Relaxed point defects in TeS (P3121)

Each is one defect in a periodic cell, named by the atoms that it adds and removes. Nearby atoms may have rearranged, and its site needn't be the most stable one. Unless it was free, the lattice is the bulk crystal's, which may come from another functional.

One Te vacancy (S27Te26, charge +2), relaxed in r2SCAN+rVV10:
53
Lattice="6.5736 -3.7953 -10.3203 0 7.5905 -10.3203 6.5736 3.7953 10.3203" pbc="T T T"
S 5.424 2.483 -14.88
Te 5.798 4.518 -13.698
S 5.153 -0.029 -12.037
S 2.995 3.662 -12.027
S 7.42 3.7 -12.043
Te 12.368 6.871 -10.386
Te 6.022 2.792 -10.256
Te 3.873 6.554 -10.315
Te 8.253 6.606 -10.347
S 5.465 -2.5 -9.177
S 8.426 0.793 -8.594
S 1.816 4.476 -8.61
S 10.571 4.488 -8.632
S 6.239 4.567 -8.58
S 4.009 0.792 -8.523
Te 5.624 0.024 -6.857
Te 10.003 0.019 -6.867
Te 3.446 3.779 -6.92
Te 7.817 3.813 -6.865
Te 12.216 3.787 -6.938
Te 5.622 7.56 -6.88
Te 10.05 7.593 -6.888
S 10.65 3.002 -5.259
S 8.355 -0.595 -5.163
S 1.871 3.001 -5.197
S 6.161 3.16 -5.161
S 4.001 6.834 -5.186
S 8.422 6.87 -5.178
S 4.034 -0.688 -5.12
Te 8.129 1.154 -3.468
Te 1.632 4.736 -3.471
Te 10.243 4.78 -3.458
Te 5.979 4.922 -3.454
Te 3.798 8.596 -3.488
Te 3.829 1.043 -3.403
Te 8.224 8.59 -3.425
S 9.603 0.121 -1.758
S 3.146 3.834 -1.761
S 5.239 7.624 -1.765
S 0.846 0.048 -1.727
S 5.276 -0.029 -1.728
S 7.398 3.838 -1.719
Te 5.996 2.705 -0.012
Te 10.229 2.783 0.047
Te 1.692 2.875 -0.024
Te 3.841 6.549 -0.038
Te 8.116 6.494 0.029
S 4.042 0.702 1.726
S 8.408 0.731 1.736
S 6.168 4.424 1.737
Te 7.804 3.724 3.44
S 6.205 3.007 5.153
Te 6.024 4.795 6.82

One Te vacancy (S27Te26, charge -2), loosely relaxed in r2SCAN+rVV10:
53
Lattice="6.5736 -3.7953 -10.3203 0 7.5905 -10.3203 6.5736 3.7953 10.3203" pbc="T T T"
S 6.244 3.141 -15.604
Te 5.962 4.733 -13.835
S 7.308 3.702 -12.051
S 3.04 3.809 -12.019
Te 8.052 -1.07 -10.29
Te 5.91 2.662 -10.312
Te 3.815 6.619 -10.318
Te 8.227 6.591 -10.266
Te 12.586 6.63 -10.29
S 3.891 0.652 -8.586
S 8.326 0.696 -8.576
S 6.09 4.439 -8.623
S 10.578 4.491 -8.636
S 6.148 -3.104 -8.549
S 1.814 4.569 -8.547
S 8.573 8.222 -8.525
Te 5.56 -0.027 -6.893
Te 9.96 -0.001 -6.88
Te 7.791 3.81 -6.937
Te 12.139 3.785 -6.879
Te 5.673 7.538 -6.866
Te 10.607 7.584 -6.889
Te 3.394 3.757 -6.839
S 8.342 -0.725 -5.157
S 1.726 3.102 -5.158
S 6.243 3.08 -5.184
S 10.443 3.187 -5.185
S 3.939 6.88 -5.222
S 8.626 6.897 -5.209
S 3.97 -0.692 -5.143
Te 5.906 4.85 -3.486
Te 1.409 4.88 -3.477
Te 3.782 8.563 -3.459
Te 8.228 8.563 -3.505
Te 8.17 1.02 -3.441
Te 3.762 1.077 -3.438
Te 10.239 4.915 -3.44
S 0.73 0.101 -1.765
S 5.204 7.495 -1.757
S 9.613 -0.018 -1.74
S 5.222 0.056 -1.739
S 11.623 3.75 -1.731
S 2.844 3.804 -1.741
S 7.353 3.879 -1.737
Te 10.209 2.708 0.008
Te 5.949 2.815 -0.014
Te 3.772 6.505 -0.007
Te 8.17 6.626 0.051
S 6.153 4.526 1.742
S 4.035 0.695 1.773
Te 7.769 3.788 3.46
S 6.143 3.106 5.168
Te 5.858 4.904 6.829

One Te vacancy (S27Te26, charge -1, atomic moments summing to 0.6 μB), relaxed in r2SCAN+rVV10:
53
Lattice="6.5736 -3.7953 -10.3203 0 7.5905 -10.3203 6.5736 3.7953 10.3203" pbc="T T T"
S 6.105 3.306 -15.645
Te 5.96 4.808 -13.796
S 7.333 3.652 -12.085
S 3.032 3.839 -12.041
Te 8.125 -1.064 -10.343
Te 5.917 2.718 -10.315
Te 8.231 6.546 -10.299
Te 3.834 6.603 -10.288
Te 12.531 6.647 -10.335
S 6.039 -3.025 -8.734
S 8.293 0.684 -8.615
S 1.797 4.549 -8.58
S 6.18 4.481 -8.616
S 10.575 4.496 -8.588
S 3.914 0.674 -8.548
S 8.427 8.186 -8.548
Te 5.569 -0.03 -6.874
Te 9.944 0.007 -6.917
Te 3.41 3.798 -6.884
Te 7.788 3.765 -6.893
Te 12.178 3.793 -6.856
Te 5.646 7.538 -6.845
Te 10.412 7.559 -6.821
S 8.371 -0.734 -5.174
S 1.8 3.066 -5.188
S 6.16 3.086 -5.182
S 3.93 6.879 -5.184
S 8.634 6.852 -5.175
S 3.991 -0.705 -5.116
S 10.549 3.105 -5.149
Te 8.149 1.023 -3.469
Te 1.443 4.86 -3.531
Te 5.951 4.875 -3.492
Te 8.21 8.578 -3.513
Te 3.787 1.07 -3.424
Te 10.317 4.826 -3.396
Te 3.755 8.57 -3.44
S 0.828 0 -1.783
S 2.875 3.878 -1.779
S 9.59 0.034 -1.741
S 5.229 0.076 -1.696
S 7.33 3.824 -1.734
S 5.193 7.517 -1.736
S 11.683 3.726 -1.649
Te 5.931 2.811 0.014
Te 3.781 6.531 0.019
Te 8.18 6.617 0.012
Te 10.216 2.715 0.06
S 6.183 4.549 1.742
S 4.021 0.685 1.794
Te 7.758 3.75 3.453
S 6.093 3.112 5.149
Te 5.942 4.857 6.864

One S vacancy (S26Te27, charge +2), relaxed in r2SCAN+rVV10:
53
Lattice="6.5736 -3.7953 -10.3203 0 7.5905 -10.3203 6.5736 3.7953 10.3203" pbc="T T T"
Te 7.685 3.743 -17.254
S 6.113 2.956 -15.565
Te 6.018 4.797 -13.933
Te 7.92 3.847 -12.22
S 2.911 3.788 -12.006
Te 8.141 -1.022 -10.284
Te 3.753 6.476 -10.34
Te 12.5 6.565 -10.332
Te 8.115 6.5 -10.248
S 6.062 -3.087 -8.603
S 3.971 0.677 -8.597
S 1.616 4.446 -8.566
S 8.358 0.684 -8.539
S 10.637 4.425 -8.507
S 6.005 5.454 -7.979
Te 5.517 -0.062 -6.862
Te 10.021 -0.048 -6.866
Te 3.264 3.776 -6.873
Te 5.65 7.681 -6.888
Te 12.149 3.634 -6.763
Te 7.616 4.122 -6.805
Te 9.844 7.587 -6.838
S 3.862 -0.687 -5.154
S 1.797 2.854 -5.165
S 6.112 3.094 -5.172
S 8.452 -0.841 -5.148
S 10.397 3.017 -5.119
S 3.965 6.866 -5.088
S 8.245 6.959 -5.09
Te 8.088 0.908 -3.463
Te 1.553 4.736 -3.478
Te 3.767 1.032 -3.412
Te 10.304 4.745 -3.386
Te 5.963 4.763 -3.386
Te 8.08 8.72 -3.36
Te 3.912 8.55 -3.329
S 5.187 -0.117 -1.757
S 9.486 -0.035 -1.685
S 0.713 0.095 -1.721
S 7.41 3.687 -1.729
S 11.73 3.667 -1.715
S 2.97 3.793 -1.708
S 5.353 7.424 -1.6
Te 5.979 2.68 -0.007
Te 10.289 2.716 0.035
Te 8.11 6.491 0.019
Te 3.877 6.468 0.108
S 3.916 0.635 1.666
S 6.186 4.41 1.731
S 8.216 0.783 1.795
Te 7.806 3.722 3.452
S 6.168 3.049 5.173
Te 5.844 4.859 6.865

One S vacancy (S26Te27, charge +1, atomic moments summing to 0.6 μB), relaxed in r2SCAN+rVV10:
53
Lattice="6.5736 -3.7953 -10.3203 0 7.5905 -10.3203 6.5736 3.7953 10.3203" pbc="T T T"
Te 7.716 3.746 -17.23
S 6.166 2.954 -15.516
Te 5.97 4.731 -13.821
S 2.99 3.695 -11.983
Te 7.399 3.605 -11.763
Te 3.78 6.445 -10.37
Te 12.527 6.563 -10.352
Te 8.138 -1.005 -10.255
Te 8.094 6.46 -10.273
S 4.01 0.699 -8.651
S 3.919 8.18 -8.668
S 6.084 -3.115 -8.594
S 1.681 4.464 -8.573
S 10.625 4.466 -8.572
S 8.394 0.701 -8.512
S 6.061 5.411 -8.01
Te 5.519 -0.032 -6.885
Te 3.303 3.782 -6.854
Te 5.627 7.604 -6.881
Te 10.007 -0.1 -6.839
Te 12.157 3.652 -6.835
Te 7.675 4.105 -6.79
Te 9.898 7.595 -6.838
S 3.861 -0.653 -5.172
S 10.44 2.998 -5.175
S 6.155 3.105 -5.156
S 8.363 -0.82 -5.147
S 1.789 2.987 -5.144
S 3.934 6.83 -5.149
S 8.281 6.984 -5.081
Te 3.843 8.573 -3.45
Te 8.122 0.917 -3.44
Te 3.765 1.066 -3.43
Te 10.31 4.738 -3.442
Te 5.949 4.78 -3.379
Te 1.488 4.866 -3.381
Te 8.186 8.696 -3.32
S 5.19 -0.11 -1.789
S 9.509 -0.135 -1.706
S 0.75 0.125 -1.72
S 7.399 3.722 -1.712
S 11.73 3.689 -1.748
S 2.935 3.832 -1.684
S 5.236 7.528 -1.713
Te 5.965 2.676 -0.017
Te 10.325 2.703 0.011
Te 3.819 6.521 0.03
Te 8.123 6.488 0.041
S 6.101 4.408 1.717
S 8.313 0.773 1.788
Te 7.811 3.795 3.407
S 6.281 3.042 5.165
Te 5.89 4.845 6.845

One interstitial Te atom (S27Te28, charge +2), loosely relaxed in r2SCAN+rVV10:
55
Lattice="6.5736 -3.7953 -10.3203 0 7.5905 -10.3203 6.5736 3.7953 10.3203" pbc="T T T"
S 5.792 3.13 -15.335
Te 5.889 4.95 -13.708
S 2.97 3.759 -12.078
S 7.345 3.794 -12.102
Te 8.064 -0.79 -10.399
Te 5.946 2.78 -10.352
Te 3.995 6.539 -10.385
Te 8.204 6.541 -10.382
S 5.741 -3.187 -8.869
S 3.859 0.868 -8.621
S 8.333 0.98 -8.641
S 1.816 4.467 -8.596
S 6.168 4.488 -8.597
S 10.567 4.51 -8.636
S 4.241 8.195 -8.63
Te 7.922 -2.694 -7.92
Te 5.539 0.116 -6.961
Te 10.038 7.635 -6.954
Te 9.922 0.123 -6.938
Te 3.371 3.692 -6.859
Te 7.832 3.795 -6.92
Te 12.134 3.766 -6.883
Te 6.017 7.584 -6.942
Te 1.506 6.775 -5.846
S 4.007 -0.654 -5.196
S 8.325 -0.569 -5.185
S 1.746 2.91 -5.172
S 6.244 3.064 -5.177
S 10.481 3.076 -5.173
S 4.424 6.859 -5.221
S 8.366 6.936 -5.226
Te 3.843 1.079 -3.46
Te 1.491 4.693 -3.461
Te 6.013 4.804 -3.46
Te 10.112 4.843 -3.506
Te 3.931 8.581 -3.514
Te 8.172 8.662 -3.473
Te 8.199 1.125 -3.43
S 0.803 -0.027 -1.756
S 9.621 -0.029 -1.777
S 5.356 0.094 -1.783
S 3.04 3.841 -1.776
S 11.573 3.9 -1.781
S 5.349 7.56 -1.79
S 7.417 3.791 -1.697
Te 3.867 6.571 -0.054
Te 5.994 10.15 -0.119
Te 5.952 2.797 0.015
Te 10.226 2.908 -0.011
Te 8.133 6.536 -0.02
S 8.414 0.73 1.63
S 6.168 4.553 1.736
Te 7.771 3.817 3.438
S 6.131 3.117 5.134
Te 5.944 4.828 6.878

One interstitial Te atom (S27Te28, charge +4), loosely relaxed in r2SCAN+rVV10:
55
Lattice="6.5736 -3.7953 -10.3203 0 7.5905 -10.3203 6.5736 3.7953 10.3203" pbc="T T T"
S 6.041 3.984 -18.604
S 5.27 2.502 -14.906
Te 5.726 4.564 -13.738
S 5.127 0.089 -12.084
S 7.393 3.782 -12.117
Te 8.135 -0.539 -10.475
Te 10.369 2.858 -10.394
Te 3.988 6.39 -10.431
Te 5.974 2.862 -10.318
Te 8.256 6.62 -10.323
S 1.571 4.388 -8.675
S 4.032 0.843 -8.585
S 8.3 1.13 -8.613
S 6.215 4.552 -8.57
S 10.518 4.561 -8.613
Te 5.592 0.072 -6.862
Te 9.937 0.227 -6.943
Te 12.099 3.68 -6.921
Te 3.207 3.817 -6.919
Te 7.815 3.823 -6.861
Te 9.995 7.571 -6.808
Te 6.019 7.556 -6.74
Te 1.21 6.753 -6.567
S 3.95 -0.651 -5.177
S 8.382 -0.552 -5.2
S 1.723 2.976 -5.157
S 10.507 3.003 -5.187
S 6.157 3.129 -5.173
S 4.155 6.971 -5.236
S 8.235 6.972 -5.093
Te 1.527 4.865 -3.556
Te 3.772 8.716 -3.552
Te 5.978 4.896 -3.493
Te 3.827 1.056 -3.434
Te 8.208 1.114 -3.416
Te 10.141 4.812 -3.433
Te 8.074 8.767 -3.393
S 5.294 -0.134 -1.854
S 3.107 4.096 -1.88
S 7.491 3.896 -1.849
S 5.191 7.722 -1.816
S 9.67 0.039 -1.724
S 9.445 7.613 -1.713
S 0.827 0.007 -1.609
Te 6.143 2.729 -0.127
Te 8.049 6.43 -0.056
Te 10.388 2.869 0.035
Te 5.925 10.167 0.002
S 4.564 0.646 1.537
S 6.181 4.421 1.637
S 8.466 0.769 1.743
Te 2.123 1.059 1.974
Te 7.8 3.822 3.414
S 6.164 3.162 5.152
Te 6.022 4.837 6.957

One interstitial Te atom (S27Te28, charge -2), loosely relaxed in r2SCAN+rVV10:
55
Lattice="6.5736 -3.7953 -10.3203 0 7.5905 -10.3203 6.5736 3.7953 10.3203" pbc="T T T"
Te 7.711 3.71 -17.121
S 5.934 3.309 -15.451
Te 7.698 1.042 -14.055
Te 5.982 4.913 -13.596
S 5.07 0.244 -12.038
S 7.342 3.565 -12.003
Te 7.695 -1.022 -10.439
Te 8.28 6.422 -10.322
Te 12.463 6.52 -10.304
Te 5.865 2.705 -10.24
Te 10.446 2.943 -10.167
Te 3.438 6.073 -10.224
S 8.206 0.641 -8.68
S 6.169 -3.124 -8.577
S 6.191 4.513 -8.576
S 8.38 8.21 -8.623
S 1.57 4.451 -8.479
S 10.536 4.78 -8.458
S 3.673 7.9 -8.528
S 4.08 0.633 -8.392
Te 3.299 3.816 -6.857
Te 7.801 3.852 -6.855
Te 5.379 7.497 -6.856
Te 10.029 7.677 -6.87
Te 5.927 -0.068 -6.727
Te 12.046 3.902 -6.716
S 8.517 -0.617 -5.292
S 1.798 2.927 -5.184
S 8.36 7.003 -5.21
S 6.188 3.183 -5.099
S 4.309 -0.782 -4.967
S 10.382 3.384 -4.997
S 3.871 6.825 -5.022
Te 8.068 0.937 -3.478
Te 8.048 8.757 -3.495
Te 6.088 4.914 -3.368
Te 10.264 5.264 -3.364
Te 3.658 8.685 -3.423
Te 3.916 0.878 -3.181
S 2.412 3.914 -1.901
S 7.822 4.073 -1.868
S 9.579 -0.011 -1.752
S 9.397 7.725 -1.76
S 5.15 7.709 -1.668
S 5.06 -0.394 -1.442
Te 6.788 2.134 -0.705
Te 4.512 3.265 0.038
Te 10.374 2.866 0.081
Te 8.056 6.28 0.252
S 6.875 4.805 1.901
Te 3.57 3.659 2.951
Te 8.17 3.732 3.632
S 6.164 3.245 5.044
Te 5.922 4.871 6.844
S 7.298 3.767 8.557

One interstitial Te atom (S27Te28, charge +1, atomic moments summing to 0.6 μB), loosely relaxed in r2SCAN+rVV10:
55
Lattice="6.5736 -3.7953 -10.3203 0 7.5905 -10.3203 6.5736 3.7953 10.3203" pbc="T T T"
S 5.768 3.181 -15.323
Te 5.864 4.99 -13.69
S 2.962 3.81 -12.058
S 7.305 3.801 -12.092
Te 8.113 -0.814 -10.399
Te 8.191 6.533 -10.387
Te 5.922 2.787 -10.334
Te 3.954 6.591 -10.335
S 5.704 -3.222 -8.873
S 3.853 0.815 -8.618
S 8.343 0.946 -8.641
S 1.805 4.495 -8.579
S 6.168 4.507 -8.597
S 10.579 4.502 -8.637
Te 7.935 -2.837 -8.033
Te 6.05 7.584 -6.952
Te 5.527 0.07 -6.948
Te 9.929 0.1 -6.936
Te 3.401 3.715 -6.88
Te 7.834 3.807 -6.921
Te 12.14 3.78 -6.873
Te 10.022 7.613 -6.937
Te 1.485 6.838 -5.805
S 3.981 -0.66 -5.182
S 8.327 -0.592 -5.194
S 1.795 2.94 -5.184
S 6.246 3.097 -5.179
S 10.481 3.087 -5.172
S 4.437 6.834 -5.235
S 8.386 6.91 -5.184
Te 3.846 1.095 -3.459
Te 1.499 4.723 -3.484
Te 10.166 4.839 -3.478
Te 6.03 4.851 -3.463
Te 3.937 8.533 -3.528
Te 8.147 8.668 -3.468
Te 8.173 1.112 -3.441
S 0.779 -0.017 -1.759
S 9.599 -0.034 -1.79
S 5.319 0.08 -1.758
S 3.039 3.872 -1.795
S 11.604 3.855 -1.759
S 5.348 7.516 -1.786
S 7.448 3.834 -1.721
Te 5.951 10.141 -0.15
Te 5.994 2.809 -0.022
Te 10.197 2.876 -0.018
Te 3.846 6.553 -0.048
Te 8.135 6.564 -0.008
S 8.405 0.72 1.633
S 4.342 0.68 1.715
S 6.176 4.537 1.722
Te 7.777 3.803 3.433
S 6.127 3.115 5.125
Te 5.934 4.835 6.864

One interstitial Te atom (S27Te28, charge +3, atomic moments summing to 0.6 μB), relaxed in r2SCAN+rVV10:
55
Lattice="6.5736 -3.7953 -10.3203 0 7.5905 -10.3203 6.5736 3.7953 10.3203" pbc="T T T"
S 6.014 3.992 -18.593
Te 7.655 3.042 -16.838
S 5.272 2.545 -14.888
Te 5.681 4.622 -13.709
S 5.15 0.067 -12.086
S 7.335 3.79 -12.105
Te 8.187 -0.556 -10.487
Te 10.338 2.852 -10.388
Te 4.025 6.419 -10.44
Te 5.966 2.845 -10.295
Te 8.253 6.592 -10.322
S 3.934 0.776 -8.613
S 8.356 1.088 -8.605
S 1.709 4.41 -8.613
S 10.547 4.546 -8.594
S 6.226 4.566 -8.569
Te 5.536 0.074 -6.892
Te 9.958 0.195 -6.926
Te 3.371 3.733 -6.932
Te 12.134 3.697 -6.904
Te 7.827 3.833 -6.864
Te 5.976 7.57 -6.765
Te 9.96 7.582 -6.793
S 4.109 6.954 -5.269
S 3.925 -0.627 -5.168
S 8.356 -0.547 -5.207
S 1.836 2.972 -5.179
S 10.538 3.012 -5.186
S 6.184 3.151 -5.168
S 8.215 6.983 -5.08
Te 1.541 4.848 -3.597
Te 3.749 8.692 -3.563
Te 5.953 4.935 -3.503
Te 3.865 1.076 -3.419
Te 8.218 1.107 -3.413
Te 10.165 4.818 -3.417
Te 8.069 8.781 -3.377
S 5.357 -0.127 -1.864
S 7.459 3.957 -1.852
S 3.128 4.144 -1.903
S 5.174 7.708 -1.818
S 9.671 -0.012 -1.739
S 9.444 7.614 -1.706
S 0.793 0.003 -1.595
Te 6.135 2.756 -0.143
Te 10.384 2.798 -0.003
Te 8.061 6.474 -0.015
Te 5.914 10.134 0
S 4.561 0.679 1.523
S 6.17 4.429 1.646
S 8.453 0.766 1.728
Te 2.059 1.007 1.906
Te 7.784 3.789 3.415
S 6.158 3.132 5.167
Te 6.009 4.83 6.952

One interstitial S atom (S28Te27, charge +2), loosely relaxed in r2SCAN+rVV10:
55
Lattice="6.5736 -3.7953 -10.3203 0 7.5905 -10.3203 6.5736 3.7953 10.3203" pbc="T T T"
S 6.184 4.396 -18.934
Te 7.821 3.713 -17.25
S 6.273 2.907 -15.542
Te 6.028 4.719 -13.843
S 5.199 0.072 -12.072
S 7.499 3.821 -12.088
Te 3.978 6.228 -10.39
Te 10.373 2.834 -10.35
Te 5.97 2.946 -10.301
Te 8.304 6.568 -10.348
Te 7.696 -0.403 -10.243
S 4.37 7.899 -8.662
S 3.897 0.77 -8.612
S 7.676 1.805 -8.613
S 1.796 4.491 -8.59
S 10.572 4.555 -8.601
S 6.116 4.751 -8.571
Te 5.516 0.078 -6.873
Te 9.541 0.584 -6.896
Te 3.372 3.729 -6.871
Te 12.221 3.776 -6.924
Te 7.731 3.89 -6.879
Te 10.085 7.533 -6.874
Te 5.839 7.325 -6.828
S 3.989 -0.792 -5.157
S 8.168 -0.595 -5.173
S 10.652 3.172 -5.158
S 4.069 6.728 -5.176
S 8.463 6.825 -5.158
S 1.794 2.992 -5.147
S 6.145 3.073 -5.128
Te 1.581 4.824 -3.492
Te 10.381 4.947 -3.485
Te 3.803 8.524 -3.535
Te 8.106 8.637 -3.478
Te 3.902 0.912 -3.375
Te 8.2 1.099 -3.386
Te 5.998 4.796 -3.393
S 5.372 -0.216 -1.782
S 9.696 -0.024 -1.779
S 9.468 7.534 -1.754
S 5.247 7.569 -1.774
S 0.906 -0.132 -1.719
S 7.538 3.798 -1.735
S 2.874 3.89 -1.634
Te 6.157 2.691 -0.029
Te 10.398 2.807 -0.021
Te 8.122 6.502 0.008
Te 6.008 10.243 -0.019
S 8.476 0.69 1.738
S 2.774 2.73 1.709
S 6.222 4.394 1.718
Te 7.845 3.721 3.433
S 6.185 3.04 5.121
Te 6.08 4.734 6.886

One interstitial S atom (S28Te27, charge -2), relaxed in r2SCAN+rVV10:
55
Lattice="6.5736 -3.7953 -10.3203 0 7.5905 -10.3203 6.5736 3.7953 10.3203" pbc="T T T"
Te 7.736 3.749 -17.096
S 6.011 3.216 -15.368
Te 6.012 4.862 -13.58
S 3.08 3.794 -12.257
S 5.189 0.106 -12.117
S 7.416 3.622 -11.969
Te 8.136 6.575 -10.358
Te 7.757 -1.235 -10.314
Te 3.759 6.383 -10.348
Te 12.329 6.437 -10.318
Te 5.918 2.708 -10.243
S 10.444 4.047 -8.681
S 1.886 4.458 -8.689
S 3.695 8.054 -8.584
S 6.206 -3.128 -8.541
S 7.801 0.46 -8.507
S 3.989 0.603 -8.54
S 6.255 4.453 -8.532
Te 12.261 3.817 -7.029
Te 5.486 7.622 -6.963
Te 10.006 7.561 -6.97
Te 9.683 -0.163 -6.915
Te 3.416 3.79 -6.898
Te 7.826 3.674 -6.802
Te 5.694 -0.064 -6.693
S 1.718 3.086 -5.26
S 8.338 6.907 -5.283
S 10.779 3.02 -5.228
S 4.074 6.888 -5.12
S 7.864 -0.494 -5.003
S 6.174 3.249 -4.986
S 4.058 -0.809 -4.929
Te 10.416 4.836 -3.594
Te 8.141 8.614 -3.556
Te 3.549 8.793 -3.634
Te 1.463 4.801 -3.503
Te 8.044 1.306 -3.358
Te 3.631 1.009 -3.347
Te 6.262 4.926 -3.212
S 9.476 0.031 -1.806
S 5.031 8.128 -1.845
S 2.664 3.686 -1.737
S 7.967 3.931 -1.742
S 5.097 0.161 -1.599
Te 4.159 6.262 -0.204
Te 8.368 6.428 -0.14
Te 10.386 2.766 -0.018
Te 6.112 3.032 0.128
S 4.017 3.81 1.075
S 8.359 0.73 1.659
S 6.945 4.714 1.736
Te 8.165 3.713 3.558
S 6.181 3.194 5.05
Te 5.988 4.799 6.872
S 7.26 3.589 8.627

One interstitial S atom (S28Te27, charge +1, atomic moments summing to 0.6 μB), loosely relaxed in r2SCAN+rVV10:
55
Lattice="6.5736 -3.7953 -10.3203 0 7.5905 -10.3203 6.5736 3.7953 10.3203" pbc="T T T"
S 6.165 4.398 -18.931
Te 7.802 3.73 -17.24
S 6.251 2.898 -15.553
Te 5.927 4.753 -13.908
S 5.229 0.055 -12.07
S 7.351 3.859 -12.125
Te 5.868 2.892 -10.392
Te 3.965 6.243 -10.426
Te 10.277 2.811 -10.348
Te 8.268 6.561 -10.347
Te 7.759 -0.461 -10.185
S 4.437 7.863 -8.685
S 3.951 0.813 -8.628
S 7.768 1.655 -8.579
S 1.827 4.512 -8.59
S 10.541 4.54 -8.615
S 6.087 4.608 -8.632
Te 5.594 0.159 -6.885
Te 3.389 3.746 -6.86
Te 7.732 3.835 -6.914
Te 12.202 3.772 -6.947
Te 10.09 7.536 -6.875
Te 9.777 0.406 -6.807
Te 5.869 7.294 -6.821
S 3.975 -0.699 -5.205
S 10.634 3.166 -5.174
S 4.055 6.759 -5.189
S 8.475 6.822 -5.15
S 8.181 -0.531 -5.128
S 1.779 3.05 -5.138
S 6.162 3.102 -5.13
Te 1.562 4.857 -3.46
Te 10.391 4.931 -3.481
Te 3.792 8.544 -3.535
Te 8.132 8.625 -3.47
Te 3.881 0.961 -3.4
Te 8.189 1.154 -3.358
Te 5.968 4.857 -3.412
S 5.346 -0.205 -1.821
S 9.667 -0.007 -1.756
S 5.196 7.56 -1.766
S 0.907 -0.126 -1.697
S 7.487 3.866 -1.732
S 9.488 7.501 -1.743
S 2.871 3.883 -1.622
Te 6.14 2.713 -0.032
Te 10.405 2.835 -0.008
Te 8.109 6.522 0.022
Te 6.002 10.235 -0.014
S 8.465 0.673 1.742
S 6.19 4.419 1.719
S 2.871 2.617 1.83
Te 7.862 3.77 3.411
S 6.276 3.032 5.135
Te 6.095 4.734 6.896

One interstitial S atom (S28Te27, charge -1, atomic moments summing to 0.6 μB), loosely relaxed in r2SCAN+rVV10:
55
Lattice="6.5736 -3.7953 -10.3203 0 7.5905 -10.3203 6.5736 3.7953 10.3203" pbc="T T T"
Te 7.702 3.752 -17.03
S 5.955 3.339 -15.279
Te 10.074 4.989 -13.949
Te 6.068 4.98 -13.492
S 3.112 3.678 -12.211
S 7.402 3.569 -11.926
Te 7.727 -1.129 -10.392
Te 3.78 6.409 -10.386
Te 8.152 6.519 -10.375
Te 5.879 2.711 -10.223
Te 12.357 6.528 -10.202
S 8.026 0.631 -8.678
S 10.353 4.026 -8.737
S 1.949 4.51 -8.719
S 3.539 8.016 -8.597
S 8.446 8.179 -8.61
S 6.182 -3.073 -8.476
S 3.931 0.573 -8.464
S 6.227 4.461 -8.528
Te 9.823 -0.148 -7.133
Te 12.179 3.798 -7.065
Te 5.378 7.686 -7.002
Te 3.376 3.77 -6.886
Te 10.075 7.485 -6.903
Te 5.777 0.012 -6.783
Te 7.794 3.694 -6.799
S 10.769 2.937 -5.267
S 1.605 3.09 -5.328
S 8.324 6.921 -5.261
S 8.109 -0.395 -5.166
S 3.979 6.906 -5.159
S 6.131 3.228 -5.031
S 4.36 -0.823 -4.932
Te 10.3 4.745 -3.61
Te 1.324 4.818 -3.592
Te 8.257 8.621 -3.516
Te 3.67 1.013 -3.42
Te 8.131 1.269 -3.385
Te 6.064 5.045 -3.376
S 2.565 3.669 -1.872
S 7.665 4.152 -1.866
S 5.107 8.157 -1.916
S 9.528 -0.013 -1.807
S 11.633 3.873 -1.762
S 5.074 0.327 -1.562
Te 4.259 6.408 -0.336
Te 8.276 6.496 -0.135
Te 10.325 2.727 0.048
Te 6.318 2.71 0.578
S 4.176 3.645 0.686
S 6.996 4.539 2.049
Te 8.205 3.547 3.851
S 6.175 3.096 5.231
Te 5.965 4.785 6.957
S 7.266 3.639 8.714

S in place of one Te atom (S28Te26, charge -2), loosely relaxed in r2SCAN+rVV10:
54
Lattice="6.5736 -3.7953 -10.3203 0 7.5905 -10.3203 6.5736 3.7953 10.3203" pbc="T T T"
S 5.978 4.325 -18.788
S 7.764 2.944 -15.911
S 5.844 3.115 -15.28
Te 5.793 4.977 -13.682
S 5.098 0.281 -12.237
S 7.268 3.886 -12.049
Te 8.027 -1.006 -10.284
Te 5.955 2.805 -10.29
Te 12.527 6.537 -10.299
Te 3.8 6.576 -10.321
Te 8.215 6.626 -10.326
S 3.924 0.618 -8.685
S 10.521 4.386 -8.669
S 8.429 0.74 -8.59
S 1.779 4.483 -8.637
S 6.203 4.566 -8.581
S 3.89 8.165 -8.516
Te 10.4 7.668 -7.13
Te 3.454 3.753 -6.986
Te 5.857 7.692 -6.983
Te 9.993 -0.072 -6.878
Te 5.578 0.02 -6.933
Te 7.811 3.834 -6.873
Te 12.078 3.769 -6.875
S 4.396 6.782 -5.262
S 8.254 7.144 -5.259
S 8.319 -0.759 -5.231
S 4.019 -0.623 -5.154
S 10.436 3.042 -5.189
S 6.183 3.109 -5.153
S 1.91 3.195 -5.203
Te 1.897 5.14 -3.656
Te 10.02 4.853 -3.561
Te 8.112 0.966 -3.504
Te 3.893 8.465 -3.538
Te 3.687 1.205 -3.404
Te 5.993 4.779 -3.358
Te 8.134 8.678 -3.427
S 9.571 -0.107 -1.844
S 0.721 0.153 -1.657
S 5.148 0.173 -1.704
S 2.979 3.554 -1.681
S 9.499 7.442 -1.747
S 5.254 7.534 -1.742
S 7.343 3.624 -1.618
Te 10.454 2.78 -0.182
Te 3.792 6.401 -0.079
Te 8.087 6.506 0.009
Te 5.93 2.657 0.137
S 8.676 0.862 1.57
S 6.183 4.466 1.806
Te 7.833 3.819 3.509
S 6.203 3.144 5.231
Te 5.928 4.94 6.883
